Relaxed structures from a DFT study of these cases:
- a Si dangling bond (backed by two Si and one O) with added F near the interface of HfO2/nitrided SiO2 on Si(001)
- a Si dangling bond (backed by two Si and one O) near the interface of HfO2/nitrided SiO2 on Si(001)

They can include metastable forms and reference structures, such as a clean host or a free molecule. Learned potentials proposed many of the starting structures, and made any amorphous part.

A periodic cell (FH4Hf33N8O122Si124, charge -1), relaxed in r2SCAN:
292
Lattice="10.8885 0 0 0 10.8885 0 0.129 1.8907 38.3862" pbc="T T T"
O 2.263 8.228 0.037
Si 6.529 1.263 0.285
Si 1.685 2.235 0.252
Si 9.978 4.986 0.347
Si 7.032 7.478 0.31
Si 9.16 9.767 0.312
Si 4.725 10.562 0.412
Si 3.855 4.448 0.489
Si 1.232 7.161 0.809
Si 2.827 0.57 1.512
Si 5.553 3.161 1.488
Si 0.073 3.267 1.634
Si 8.252 5.968 1.625
Si 5.498 8.692 1.639
Si 10.774 8.751 1.75
Si 8.133 0.416 1.754
Si 2.743 5.864 1.975
Si 6.871 4.553 2.913
Si 1.415 10.11 2.926
Si 4.136 1.899 2.979
Si 9.57 1.863 2.956
Si 9.484 7.336 3.116
Si 4.158 7.354 3.065
Si 6.815 9.955 3.141
Si 1.344 4.503 3.209
Si 8.21 3.222 4.326
Si 5.546 5.947 4.348
Si 2.737 8.724 4.344
Si 0.068 0.538 4.351
Si 5.432 0.502 4.385
Si 2.792 3.182 4.461
Si 10.873 5.95 4.45
Si 8.167 8.649 4.508
Si 6.833 1.877 5.698
Si 4.159 4.607 5.738
Si 1.407 7.335 5.724
Si 9.588 10.052 5.744
Si 1.403 1.839 5.803
Si 9.524 4.556 5.771
Si 6.832 7.274 5.822
Si 4.072 10.046 5.761
Si 8.207 0.549 7.07
Si 0.035 3.227 7.132
Si 5.497 3.225 7.104
Si 2.777 5.968 7.088
Si 0.059 8.681 7.099
Si 5.447 8.703 7.129
Si 2.744 0.489 7.169
Si 8.226 5.919 7.167
Si 4.111 1.893 8.49
Si 9.544 1.861 8.481
Si 1.427 4.599 8.466
Si 6.821 4.572 8.5
Si 4.105 7.301 8.496
Si 9.674 7.285 8.496
Si 1.369 10.017 8.501
Si 6.84 10.133 8.461
F 6.977 7.472 8.615
Si 8.082 8.536 9.721
Si 8.189 3.235 9.837
Si 2.702 8.617 9.829
Si 10.862 11.349 9.842
Si 5.482 0.561 9.855
Si 2.749 3.246 9.859
Si 0.13 5.945 9.889
Si 5.45 5.915 9.897
Si 1.333 1.872 11.144
Si 9.505 9.911 11.135
Si 4.079 9.991 11.102
Si 6.817 1.954 11.244
Si 9.588 4.576 11.183
Si 4.072 4.605 11.29
Si 6.844 7.237 11.285
Si 1.475 7.267 11.335
Si 2.709 11.375 12.414
Si 8.216 11.397 12.429
Si 5.355 8.574 12.479
Si 10.915 3.227 12.582
Si 8.277 5.905 12.607
Si 10.929 8.633 12.583
Si 5.447 3.313 12.677
Si 2.827 5.934 12.82
Si 6.712 10.075 13.576
Si 3.973 1.857 13.821
Si 9.531 1.792 13.879
Si 1.424 10.026 13.856
Si 9.646 7.263 14.015
Si 1.35 4.55 14.1
Si 6.872 4.677 14.073
Si 4.281 7.303 14.215
Si 7.817 8.475 14.75
Si 5.181 11.149 14.959
Si 8.371 3.317 15.223
Si 3.005 8.984 15.241
Si 0.201 11.505 15.191
Si 2.404 2.819 15.294
Si 6.475 6.686 15.367
Si 10.588 5.583 15.494
O 9.499 4.396 15.647
O 4.138 10.097 15.656
O 1.265 1.717 15.8
H 7.957 9.105 16.074
O 5.938 0.993 16.173
O 10.349 10.695 16.416
H 3.087 3.312 16.515
O 2.258 8.568 16.646
O 7.853 2.704 16.654
O 7.259 6.7 16.928
O 10.806 5.867 17.115
Si 6.995 1.478 17.25
O 7.978 11.135 17.606
Si 9.402 10.366 17.668
O 4.463 7.812 17.843
O 9.256 8.73 17.842
O 2.308 6.254 17.867
Si 2.832 7.778 17.942
Si 7.98 7.716 18.019
Si 0.876 5.68 18.402
O 6.065 1.998 18.473
O 6.826 8.744 18.5
O 1.4 4.154 18.816
O 4.211 3.953 18.894
O 10.104 11.012 18.993
Si 5.426 8.226 19.079
Si 5.644 3.295 19.306
O 8.301 6.728 19.33
N 2.408 8.325 19.469
N 6.893 4.339 19.593
Si 2.787 4.209 19.677
O 0.27 6.399 19.744
O 2.722 11.071 19.845
O 5.719 6.885 19.963
O 4.829 9.422 19.976
Si 7.022 5.928 20.078
Si 3.227 9.576 20.238
O 8.397 1.915 20.305
Si 9.587 11.757 20.316
O 2.773 5.492 20.636
O 2.849 2.866 20.691
O 0.084 1.696 20.897
O 5.493 2.689 20.931
O 9.787 4.234 21.092
Hf 1.801 7.292 21.206
Hf 7.737 3.535 21.441
O 9.397 10.611 21.43
Hf 9.746 6.342 21.471
O 10.774 8.274 21.589
Hf 1.939 11.551 21.574
Si 4.092 2.758 21.749
N 7.585 5.7 21.683
Si 10.604 3.038 21.865
N 2.693 9.448 21.874
O 8.331 8.225 21.962
Si 9.585 9.212 22.174
O 0.632 5.902 22.322
O 3.616 1.391 22.5
O 1.075 3.333 22.62
O 9.336 2.51 22.734
O 4.083 3.977 22.812
O 2.992 6.762 22.873
O 5.488 8.174 23.047
Hf 7.129 7.145 23.247
O 7.007 3.408 23.393
Hf 2.155 4.957 23.396
O 1.36 11.32 23.499
O 9.217 6.359 23.664
Hf 3.657 8.545 23.667
O 9.702 9.593 23.752
O 1.449 8.374 24.306
Hf 8.366 2.311 24.54
Hf 3.072 1.277 24.586
O 4.943 2.118 24.629
Hf 5.354 4.134 24.552
O 6.387 5.887 24.764
O 7.105 11.577 24.753
Hf 0.565 10.001 24.939
O 2.052 3.021 25.049
O 1.091 5.647 24.978
O 3.596 10.281 25.033
O 3.612 4.931 25.14
O 7.507 8.301 25.061
O 9.821 11.84 25.072
O 9.914 3.664 25.175
Hf 9.946 5.653 25.335
Hf 8.314 10.102 25.338
O 3.749 7.661 25.514
Hf 0.333 2.297 25.96
Hf 1.948 7.237 25.995
O 1.498 11.505 26.007
O 9.95 9.495 26.291
O 7.719 2.589 26.437
Hf 5.78 1.419 26.471
Hf 6.928 6.861 26.538
O 5.337 3.601 26.616
O 8.499 5.734 26.634
O 3.659 1.62 26.701
Hf 3.221 3.793 26.839
O 1.431 9.074 26.754
O 10.875 6.703 27.041
Hf 3.067 10.399 27.189
O 5.594 8.196 27.326
O 7.702 10.897 27.268
O 10.231 1.809 27.624
O 1.401 3.247 27.587
O 2.624 5.94 27.634
O 5.099 10.638 27.552
O 5.855 5.77 27.919
O 8.107 8.216 28.002
Hf 10.096 8.497 27.988
Hf 8.293 1.818 28.265
O 6.214 1.957 28.422
Hf 6.576 9.557 28.529
Hf 4.395 7.18 28.606
O 3.09 8.795 28.626
O 1.925 11.237 28.659
O 3.882 3.82 28.837
Hf 5.935 3.92 28.801
Hf 0.9 5.739 28.857
Hf 0.729 1.979 29.193
O 7.926 3.605 29.325
O 10.317 10.032 29.259
O 0.564 7.679 29.353
O 10.705 4.087 29.513
O 5.612 8.322 29.829
Hf 1.534 9.603 29.926
O 9.531 1.707 29.976
O 4.633 6.061 30.317
O 7.368 10.495 30.262
O 2.054 5.674 30.361
O 1.992 2.883 30.597
Hf 3.422 4.383 30.795
O 5.524 3.592 30.882
Hf 9.303 3.696 30.896
O 0.852 11.613 30.931
O 8.811 5.595 31.108
O 3.032 9.816 31.141
Hf 9.731 10.922 31.206
O 0.191 9.284 31.641
Hf 5.468 7.474 31.72
Si 6.7 10.672 31.84
Si 6.044 2.674 32.145
N 5.552 11.963 32.052
O 7.728 2.776 32.294
O 0.144 4.121 32.331
Hf 1.186 2.273 32.396
N 5.716 9.389 32.371
Si 8.469 6.399 32.475
O 9.114 7.906 32.493
N 10.118 1.729 32.591
O 6.892 6.492 32.615
O 0.546 6.682 32.587
Hf 3.997 10.477 32.64
N 8.169 10.983 32.646
Si 10.711 8.138 32.709
O 3.083 3.869 32.807
O 3.989 6.95 32.882
Si 8.588 12.486 33.285
Si 10.882 5.362 33.362
O 5.575 3.454 33.49
O 2.606 12.053 33.479
O 9.283 5.59 33.644
O 2.902 9.481 33.959
Si 4.141 3.886 34.071
O 0.299 8.65 34.16
Si 3.963 6.81 34.487
O 1.048 2.534 34.826
O 0.713 5.06 34.78
Si 1.804 8.635 34.77
O 8.274 1.89 34.86
O 4.244 5.268 34.861
Si 2.497 1.759 35.008
O 2.471 7.177 35.003
O 3.68 2.817 35.201
O 5.135 7.705 35.191
Si 0.439 3.793 35.755
O 9.738 3.707 35.945
O 1.591 9.289 36.214
Si 8.679 2.53 36.318
O 2.507 11.679 36.252
O 4.242 9.715 36.588
Si 5.132 8.356 36.676
Si 2.732 10.203 36.871
O 7.39 3.108 37.133
O 1.219 3.72 37.144
O 9.564 12.404 37.242
O 6.577 8.741 37.279
H 9.606 6.358 37.431
H 4.623 12.1 37.38
O 4.439 7.267 37.623
O 2.916 5.268 38.249
O 8.251 10.488 38.22
O 0.386 8 38.37

A periodic cell (FH4Hf33N8O122Si124, charge -1), relaxed in r2SCAN:
292
Lattice="10.8885 0 0 0 10.8885 0 0.129 1.8907 38.3862" pbc="T T T"
O 2.228 8.232 0.04
Si 6.519 1.244 0.288
Si 1.674 2.222 0.258
Si 9.964 4.982 0.337
Si 7.022 7.474 0.318
Si 9.155 9.762 0.331
Si 4.717 10.548 0.407
Si 3.847 4.435 0.49
Si 1.206 7.152 0.808
Si 2.817 0.55 1.51
Si 5.544 3.14 1.479
Si 0.054 3.261 1.629
Si 8.249 5.96 1.623
Si 5.489 8.69 1.642
Si 8.116 0.404 1.775
Si 10.757 8.733 1.778
Si 2.723 5.855 1.964
Si 6.87 4.528 2.885
Si 1.414 10.095 2.943
Si 4.123 1.884 2.973
Si 9.558 1.861 2.969
Si 4.142 7.346 3.045
Si 9.444 7.335 3.143
Si 1.331 4.49 3.202
Si 6.818 9.919 3.166
Si 8.2 3.225 4.349
Si 5.533 5.916 4.273
Si 0.051 0.521 4.357
Si 5.436 0.498 4.374
Si 10.869 5.953 4.438
Si 2.745 8.713 4.37
Si 2.769 3.157 4.452
Si 8.092 8.575 4.585
Si 6.829 1.853 5.714
Si 4.14 4.586 5.705
Si 1.385 7.33 5.739
Si 9.556 10.022 5.719
Si 1.384 1.825 5.798
Si 9.549 4.563 5.783
Si 4.076 10.078 5.774
Si 6.712 7.16 5.945
F 5.594 6.081 6.969
Si 8.212 0.515 7.077
Si 0.038 3.218 7.137
Si 5.492 3.213 7.094
Si 2.761 5.963 7.079
Si 0.029 8.689 7.101
Si 2.732 0.497 7.175
Si 8.28 5.916 7.198
Si 5.441 8.76 7.154
Si 4.125 1.884 8.49
Si 9.534 1.858 8.479
Si 1.412 4.615 8.467
Si 6.846 4.563 8.502
Si 4.093 7.33 8.494
Si 9.63 7.309 8.519
Si 1.364 10.01 8.499
Si 6.855 10.084 8.488
Si 10.892 0.496 9.829
Si 2.69 8.622 9.845
Si 8.198 8.656 9.824
Si 5.491 0.544 9.869
Si 8.194 3.226 9.854
Si 2.77 3.27 9.852
Si 5.457 5.926 9.856
Si 0.108 5.957 9.901
Si 4.065 10.003 11.109
Si 1.357 1.901 11.152
Si 9.592 4.569 11.191
Si 6.855 7.261 11.185
Si 9.571 9.988 11.198
Si 6.816 1.954 11.253
Si 4.095 4.633 11.291
Si 1.468 7.272 11.342
Si 5.372 8.577 12.436
Si 2.719 11.396 12.427
Si 8.208 11.42 12.462
Si 10.929 3.241 12.596
Si 8.274 5.931 12.563
Si 0.055 8.633 12.609
Si 5.455 3.328 12.68
Si 2.834 5.947 12.82
Si 6.707 10.068 13.569
Si 3.983 1.88 13.835
Si 9.546 1.806 13.895
Si 1.433 10.045 13.864
Si 9.631 7.27 14.008
Si 1.364 4.565 14.11
Si 6.883 4.707 14.055
Si 4.305 7.316 14.193
Si 7.819 8.491 14.759
Si 5.185 11.154 14.955
Si 8.374 3.34 15.214
Si 3.017 8.988 15.228
Si 0.213 11.518 15.209
Si 2.415 2.836 15.311
Si 6.484 6.701 15.371
Si 10.592 5.598 15.493
O 9.508 4.407 15.649
O 4.135 10.111 15.652
O 1.277 1.732 15.813
H 7.975 9.134 16.074
O 5.963 0.968 16.172
O 10.367 10.701 16.431
H 3.096 3.328 16.532
O 7.833 2.729 16.636
O 2.27 8.553 16.626
O 7.266 6.713 16.932
O 10.81 5.888 17.112
Si 7.002 1.491 17.247
O 8.001 11.165 17.614
Si 9.414 10.377 17.68
O 4.47 7.818 17.838
O 9.258 8.742 17.846
O 2.313 6.255 17.864
Si 2.838 7.779 17.935
Si 7.984 7.727 18.027
Si 0.878 5.69 18.401
O 6.063 2.011 18.462
O 6.829 8.758 18.5
O 1.398 4.161 18.812
O 4.21 3.96 18.891
O 10.115 11.013 19.009
Si 5.428 8.235 19.077
Si 5.643 3.303 19.305
O 8.302 6.737 19.335
N 2.407 8.334 19.457
N 6.892 4.347 19.593
Si 2.786 4.217 19.674
O 0.271 6.408 19.741
O 2.72 11.08 19.841
O 5.721 6.895 19.961
O 4.827 9.432 19.97
Si 7.022 5.936 20.08
Si 3.224 9.585 20.23
O 8.399 1.923 20.303
Si 9.587 11.764 20.325
O 2.773 5.502 20.628
O 2.847 2.875 20.689
O 0.084 1.702 20.904
O 5.491 2.694 20.927
O 9.787 4.242 21.095
Hf 1.801 7.3 21.202
Hf 7.738 3.542 21.444
O 9.386 10.62 21.439
Hf 9.745 6.351 21.476
O 10.772 8.284 21.585
Hf 1.939 11.553 21.575
Si 4.091 2.764 21.746
N 7.582 5.706 21.685
Si 10.604 3.047 21.869
N 2.69 9.452 21.866
O 8.331 8.229 21.964
Si 9.582 9.218 22.177
O 0.634 5.913 22.319
O 3.614 1.397 22.498
O 1.076 3.344 22.623
O 9.335 2.519 22.736
O 4.084 3.982 22.811
O 2.993 6.769 22.866
O 5.487 8.18 23.047
Hf 7.126 7.15 23.251
O 7.006 3.411 23.394
Hf 2.157 4.966 23.395
O 1.36 11.322 23.498
O 9.219 6.362 23.663
Hf 3.655 8.55 23.666
O 9.701 9.595 23.756
O 1.451 8.379 24.304
Hf 8.365 2.313 24.543
Hf 3.071 1.282 24.587
O 4.942 2.121 24.628
Hf 5.353 4.136 24.554
O 6.386 5.891 24.765
O 7.105 11.579 24.753
Hf 0.565 10.003 24.942
O 1.091 5.654 24.975
O 3.595 10.285 25.032
O 2.051 3.023 25.053
O 3.611 4.934 25.139
O 7.506 8.303 25.063
O 9.82 11.843 25.074
O 9.914 3.666 25.177
Hf 9.947 5.656 25.336
Hf 8.314 10.105 25.344
O 3.749 7.662 25.507
Hf 0.332 2.3 25.965
Hf 1.949 7.239 25.997
O 1.497 11.508 26.008
O 9.95 9.495 26.293
O 7.719 2.591 26.439
Hf 5.779 1.422 26.473
Hf 6.926 6.863 26.542
O 5.335 3.604 26.616
O 8.498 5.737 26.634
O 3.658 1.623 26.701
Hf 3.22 3.797 26.842
O 1.432 9.076 26.752
O 10.875 6.704 27.039
Hf 3.066 10.402 27.192
O 5.59 8.196 27.328
O 7.7 10.898 27.269
O 10.229 1.812 27.627
O 1.399 3.252 27.591
O 2.624 5.94 27.632
O 5.098 10.64 27.552
O 5.855 5.771 27.922
O 8.104 8.217 28.003
Hf 10.093 8.496 27.991
Hf 8.292 1.819 28.269
O 6.212 1.959 28.422
Hf 6.572 9.557 28.532
Hf 4.394 7.18 28.612
O 3.088 8.795 28.625
O 1.924 11.239 28.66
O 3.881 3.821 28.839
Hf 5.934 3.922 28.807
Hf 0.898 5.736 28.858
Hf 0.728 1.981 29.199
O 7.925 3.604 29.328
O 10.315 10.031 29.259
O 0.563 7.676 29.352
O 10.704 4.085 29.518
O 5.61 8.322 29.832
Hf 1.533 9.604 29.928
O 9.53 1.706 29.979
O 4.633 6.059 30.32
O 7.362 10.497 30.262
O 2.055 5.674 30.359
O 1.991 2.883 30.602
Hf 3.421 4.382 30.8
O 5.523 3.591 30.886
Hf 9.301 3.692 30.904
O 0.851 11.612 30.933
O 8.804 5.589 31.111
O 3.032 9.819 31.139
Hf 9.731 10.921 31.209
O 0.191 9.281 31.639
Hf 5.465 7.475 31.725
Si 6.697 10.672 31.843
N 5.55 11.964 32.057
Si 6.043 2.674 32.151
O 7.727 2.774 32.302
O 0.139 4.119 32.336
Hf 1.184 2.272 32.403
N 5.714 9.389 32.373
Si 8.465 6.397 32.477
O 9.112 7.904 32.485
N 10.117 1.726 32.593
O 6.889 6.492 32.619
O 0.543 6.678 32.587
Hf 3.994 10.476 32.643
N 8.167 10.98 32.646
Si 10.709 8.134 32.706
O 3.08 3.869 32.81
O 3.985 6.95 32.884
Si 8.587 12.48 33.292
Si 10.878 5.361 33.367
O 5.572 3.457 33.493
O 2.607 12.053 33.481
O 9.279 5.592 33.647
O 2.893 9.479 33.955
Si 4.138 3.888 34.076
O 0.291 8.647 34.157
Si 3.958 6.813 34.49
O 1.048 2.533 34.823
O 0.707 5.057 34.786
Si 1.796 8.636 34.769
O 8.276 1.875 34.868
O 4.238 5.27 34.864
Si 2.497 1.758 35.011
O 2.465 7.179 35.004
O 3.679 2.817 35.204
O 5.128 7.71 35.192
Si 0.434 3.787 35.759
O 9.734 3.695 35.946
O 1.574 9.295 36.209
Si 8.678 2.516 36.328
O 2.503 11.677 36.254
O 4.221 9.701 36.602
Si 5.123 8.35 36.683
Si 2.714 10.201 36.879
O 7.387 3.093 37.137
O 1.214 3.709 37.146
O 6.566 8.744 37.282
O 9.563 12.397 37.259
H 9.589 6.352 37.423
H 4.621 12.079 37.376
O 4.439 7.246 37.619
O 8.244 10.486 38.234
O 2.905 5.255 38.254
O 0.367 7.998 38.353

A periodic cell (FH4Hf33N8O122Si124, charge -1), relaxed in r2SCAN:
292
Lattice="10.8885 0 0 0 10.8885 0 0.129 1.8907 38.3862" pbc="T T T"
O 2.243 8.245 0.03
Si 1.67 2.258 0.241
Si 6.516 1.283 0.277
Si 9.956 5.003 0.336
Si 7.005 7.496 0.297
Si 9.145 9.787 0.309
Si 4.709 10.584 0.402
Si 3.842 4.475 0.478
Si 1.213 7.179 0.803
Si 2.81 0.594 1.498
Si 5.543 3.188 1.47
Si 0.052 3.284 1.623
Si 8.216 5.975 1.604
Si 5.475 8.711 1.629
Si 10.754 8.768 1.746
Si 8.119 0.438 1.753
Si 2.725 5.883 1.968
Si 6.852 4.566 2.921
Si 1.397 10.138 2.913
Si 4.123 1.935 2.95
Si 9.551 1.891 2.961
Si 9.436 7.349 3.085
Si 4.135 7.377 3.064
Si 6.796 9.968 3.127
Si 1.323 4.52 3.194
Si 0.052 0.56 4.343
Si 5.432 0.552 4.342
Si 5.518 5.963 4.348
Si 2.71 8.753 4.337
Si 2.776 3.199 4.444
Si 8.189 3.242 4.354
Si 10.82 5.965 4.399
Si 8.142 8.66 4.503
Si 6.809 1.885 5.722
Si 4.13 4.629 5.73
Si 1.308 7.372 5.664
Si 4.052 10.135 5.707
Si 9.559 10.073 5.725
Si 1.383 1.871 5.79
Si 9.508 4.601 5.785
Si 6.796 7.293 5.829
Si 2.655 5.985 6.979
Si 5.423 8.785 7.04
Si 8.188 0.523 7.082
Si 0.024 3.242 7.131
Si 5.476 3.25 7.104
Si 10.881 8.694 7.097
Si 2.726 0.523 7.164
Si 8.175 5.941 7.177
Si 3.879 7.514 8.236
Si 9.58 1.818 8.47
Si 4.122 1.894 8.495
Si 6.893 4.503 8.483
Si 1.411 4.623 8.466
Si 9.584 7.299 8.505
Si 1.345 10.025 8.478
Si 6.835 10.052 8.472
F 4.862 6.53 9.068
Si 8.239 3.185 9.837
Si 8.179 8.638 9.833
Si 2.655 8.663 9.834
Si 10.907 11.365 9.842
Si 5.497 0.538 9.853
Si 2.777 3.28 9.86
Si 0.083 5.944 9.884
Si 6.191 5.167 10.591
Si 4.076 10.005 11.102
Si 1.371 1.894 11.156
Si 6.815 1.961 11.243
Si 9.587 4.557 11.199
Si 9.57 9.966 11.204
Si 1.46 7.247 11.32
Si 6.912 7.254 11.265
Si 4.085 4.553 11.378
Si 5.356 8.555 12.421
Si 2.732 11.386 12.438
Si 8.193 11.398 12.443
Si 0.05 3.224 12.587
Si 8.312 5.918 12.618
Si 0.064 8.606 12.614
Si 5.45 3.253 12.733
Si 2.823 5.928 12.816
Si 6.705 10.033 13.567
Si 3.995 1.805 13.909
Si 9.54 1.786 13.871
Si 1.443 10.024 13.865
Si 1.371 4.531 14.115
Si 6.886 4.685 14.064
Si 9.687 7.238 14.062
Si 4.311 7.28 14.173
Si 7.846 8.462 14.75
Si 5.182 11.065 15
Si 8.381 3.32 15.209
Si 3.012 8.924 15.23
Si 0.198 11.497 15.198
Si 2.405 2.793 15.329
Si 6.509 6.667 15.364
Si 10.615 5.559 15.522
O 9.523 4.37 15.669
O 4.152 10.005 15.701
O 1.238 1.717 15.828
H 7.962 9.118 16.067
O 5.963 0.868 16.221
O 10.346 10.68 16.418
O 7.823 2.682 16.612
H 3.062 3.301 16.557
O 2.255 8.461 16.617
O 7.28 6.7 16.935
O 10.825 5.835 17.145
Si 7.001 1.458 17.26
Si 9.423 10.364 17.689
O 8.012 11.154 17.666
O 4.471 7.782 17.843
O 2.332 6.197 17.917
Si 2.841 7.729 17.942
O 9.266 8.73 17.858
Si 7.99 7.717 18.028
Si 0.883 5.648 18.435
O 6.06 2.012 18.459
O 6.829 8.743 18.496
O 4.207 3.956 18.926
O 1.389 4.121 18.866
O 10.148 11.003 19.007
Si 5.429 8.222 19.072
Si 5.647 3.299 19.309
O 8.307 6.732 19.343
N 2.411 8.306 19.458
N 6.895 4.345 19.595
Si 2.783 4.189 19.715
O 0.276 6.394 19.761
O 2.709 11.06 19.824
O 5.724 6.892 19.974
O 4.824 9.425 19.954
Si 7.025 5.933 20.085
Si 3.222 9.57 20.219
O 8.42 1.929 20.289
Si 9.602 11.761 20.313
O 2.864 2.829 20.709
O 2.753 5.453 20.701
O 0.096 1.696 20.905
O 5.515 2.678 20.933
O 9.793 4.241 21.098
Hf 1.796 7.307 21.215
Hf 7.745 3.536 21.437
O 9.374 10.62 21.427
Hf 9.746 6.349 21.474
O 10.773 8.29 21.578
Hf 1.958 11.557 21.564
N 7.587 5.7 21.689
Si 4.119 2.737 21.759
Si 10.61 3.042 21.866
N 2.695 9.446 21.859
O 8.334 8.226 21.961
Si 9.581 9.222 22.167
O 0.628 5.926 22.337
O 3.646 1.367 22.506
O 1.08 3.346 22.619
O 9.341 2.51 22.731
O 4.099 3.964 22.813
O 3.003 6.779 22.87
O 5.497 8.187 23.046
Hf 7.132 7.148 23.248
O 7.012 3.408 23.39
Hf 2.171 4.969 23.371
O 1.37 11.325 23.489
O 9.216 6.367 23.668
Hf 3.667 8.558 23.662
O 9.703 9.601 23.746
O 1.454 8.383 24.295
Hf 8.37 2.313 24.536
Hf 3.077 1.281 24.584
O 4.949 2.121 24.632
Hf 5.363 4.136 24.553
O 6.392 5.891 24.765
O 7.109 11.58 24.75
Hf 0.569 10.008 24.931
O 1.102 5.648 24.967
O 3.603 10.287 25.033
O 2.059 3.022 25.05
O 3.619 4.934 25.129
O 7.511 8.304 25.062
O 9.827 11.844 25.069
O 9.917 3.666 25.17
Hf 9.957 5.656 25.329
Hf 8.318 10.105 25.334
O 3.755 7.667 25.505
Hf 0.337 2.302 25.955
Hf 1.954 7.24 25.981
O 1.501 11.508 26.002
O 9.955 9.499 26.285
O 7.719 2.595 26.432
Hf 5.782 1.421 26.47
Hf 6.938 6.864 26.539
O 5.337 3.606 26.617
O 8.51 5.739 26.631
O 3.661 1.624 26.701
O 1.437 9.077 26.745
Hf 3.221 3.799 26.83
O 10.883 6.709 27.031
Hf 3.068 10.403 27.186
O 5.599 8.199 27.322
O 7.705 10.902 27.265
O 5.101 10.64 27.55
O 10.233 1.815 27.619
O 1.401 3.257 27.584
O 2.63 5.947 27.626
O 5.86 5.775 27.918
O 8.111 8.22 28
Hf 10.1 8.501 27.981
Hf 8.294 1.825 28.257
O 6.216 1.96 28.42
Hf 6.579 9.561 28.525
Hf 4.396 7.186 28.599
O 3.091 8.801 28.624
O 1.923 11.242 28.654
O 3.88 3.826 28.832
Hf 5.932 3.924 28.796
Hf 0.902 5.744 28.846
Hf 0.729 1.985 29.188
O 7.924 3.613 29.317
O 0.566 7.683 29.346
O 10.317 10.037 29.253
O 10.702 4.096 29.506
O 5.612 8.329 29.825
Hf 1.531 9.609 29.92
O 9.529 1.715 29.97
O 4.627 6.07 30.312
O 7.368 10.5 30.261
O 2.05 5.68 30.354
O 1.988 2.89 30.593
Hf 3.42 4.39 30.788
O 5.521 3.6 30.879
Hf 9.298 3.706 30.885
O 0.847 11.621 30.927
O 8.8 5.603 31.101
O 3.028 9.825 31.137
Hf 9.726 10.93 31.2
O 0.185 9.293 31.635
Hf 5.46 7.484 31.714
Si 6.696 10.679 31.838
N 5.548 11.972 32.049
Si 6.04 2.683 32.142
O 7.724 2.784 32.29
O 0.137 4.129 32.325
Hf 1.18 2.281 32.389
N 5.71 9.398 32.369
Si 8.459 6.407 32.467
O 9.105 7.915 32.482
N 10.114 1.735 32.587
O 6.883 6.501 32.612
O 0.538 6.692 32.576
Hf 3.992 10.486 32.636
N 8.164 10.99 32.644
Si 10.702 8.146 32.7
O 3.078 3.879 32.802
O 3.977 6.963 32.873
Si 8.583 12.495 33.279
Si 10.874 5.373 33.351
O 5.569 3.461 33.488
O 2.6 12.066 33.476
O 9.275 5.601 33.636
O 2.889 9.493 33.954
Si 4.135 3.898 34.066
O 0.286 8.656 34.153
Si 3.951 6.823 34.477
O 1.039 2.55 34.819
O 0.703 5.075 34.772
Si 1.791 8.646 34.762
O 8.267 1.901 34.855
O 4.239 5.282 34.853
Si 2.488 1.775 35.003
O 2.46 7.189 34.998
O 3.671 2.832 35.199
O 5.12 7.723 35.18
Si 0.429 3.809 35.745
O 9.729 3.721 35.941
O 1.575 9.301 36.207
O 2.486 11.697 36.25
Si 8.669 2.543 36.311
O 4.223 9.738 36.578
Si 5.114 8.38 36.66
Si 2.712 10.22 36.863
O 7.381 3.122 37.128
O 1.209 3.741 37.135
O 9.551 12.416 37.238
O 6.559 8.77 37.259
H 9.593 6.374 37.418
H 4.609 12.121 37.37
O 4.42 7.296 37.613
O 2.9 5.294 38.246
O 8.229 10.509 38.228
O 0.363 8.02 38.367
